Relaxed structures: LaInPo2

In LaInPo2, one In atom in 6 was replaced by Tl or Pb. All runs used one cell of 24 atoms, in which the atoms and the lattice relaxed.

Tl substituting for In in LaInPo2 (Amm2), 1 in 6, relaxed in r2SCAN:
{"group": "Imm2", "cell": {"a": 9.596, "b": 13.682, "c": 12.401}, "sites": [["In", "2a", 0, 0, 0.0579], ["In", "4d", 0, 0.1675, 0.5588], ["In", "4d", 0, 0.3342, 0.0577], ["La", "4c", 0.2456, 0, 0.2515], ["La", "8e", 0.2497, 0.334, 0.2502], ["Po", "2a", 0, 0, 0.8195], ["Po", "2b", 0, 0.5, 0.3166], ["Po", "4c", 0.2484, 0, 0.5409], ["Po", "4d", 0, 0.1677, 0.3202], ["Po", "4d", 0, 0.3345, 0.8184], ["Po", "8e", 0.2458, 0.1681, 0.0421], ["Tl", "2b", 0, 0.5, 0.561]]}

Tl substituting for In in LaInPo2 (Amm2), 1 in 6, relaxed in PBEsol:
{"group": "Imm2", "cell": {"a": 9.474, "b": 13.422, "c": 12.153}, "sites": [["In", "2b", 0, 0.5, 0.5603], ["In", "4d", 0, 0.1654, 0.5604], ["In", "4d", 0, 0.3323, 0.0611], ["La", "4c", 0.247, 0.5, 0.752], ["La", "8e", 0.2499, 0.1663, 0.7515], ["Po", "2a", 0, 0, 0.8148], ["Po", "2b", 0, 0.5, 0.3173], ["Po", "4c", 0.2491, 0.5, 0.0399], ["Po", "4d", 0, 0.1659, 0.3171], ["Po", "4d", 0, 0.3324, 0.8174], ["Po", "8e", 0.2463, 0.3321, 0.5406], ["Tl", "2a", 0, 0, 0.0625]]}

Pb substituting for In in LaInPo2 (Amm2), 1 in 6, relaxed in r2SCAN:
{"group": "Imm2", "cell": {"a": 9.613, "b": 13.657, "c": 12.428}, "sites": [["In", "2b", 0, 0.5, 0.5588], ["In", "4d", 0, 0.1652, 0.5586], ["In", "4d", 0, 0.3341, 0.0593], ["La", "4c", 0.242, 0.5, 0.7527], ["La", "8e", 0.2478, 0.3331, 0.2495], ["Pb", "2a", 0, 0, 0.0579], ["Po", "2a", 0, 0, 0.8133], ["Po", "2b", 0, 0.5, 0.3202], ["Po", "4c", 0.2487, 0.5, 0.0418], ["Po", "4d", 0, 0.164, 0.3179], ["Po", "4d", 0, 0.331, 0.8206], ["Po", "8e", 0.2486, 0.333, 0.5422]]}

Pb substituting for In in LaInPo2 (Amm2), 1 in 6, relaxed in PBEsol:
{"group": "Imm2", "cell": {"a": 9.514, "b": 13.371, "c": 12.178}, "sites": [["In", "2b", 0, 0.5, 0.561], ["In", "4d", 0, 0.1648, 0.5614], ["In", "4d", 0, 0.3334, 0.0618], ["La", "4c", 0.2432, 0.5, 0.753], ["La", "8e", 0.248, 0.3332, 0.2509], ["Pb", "2a", 0, 0, 0.0601], ["Po", "2a", 0, 0, 0.8113], ["Po", "2b", 0, 0.5, 0.318], ["Po", "4c", 0.2485, 0.5, 0.0403], ["Po", "4d", 0, 0.1642, 0.3163], ["Po", "4d", 0, 0.3311, 0.8186], ["Po", "8e", 0.2478, 0.3325, 0.5405]]}
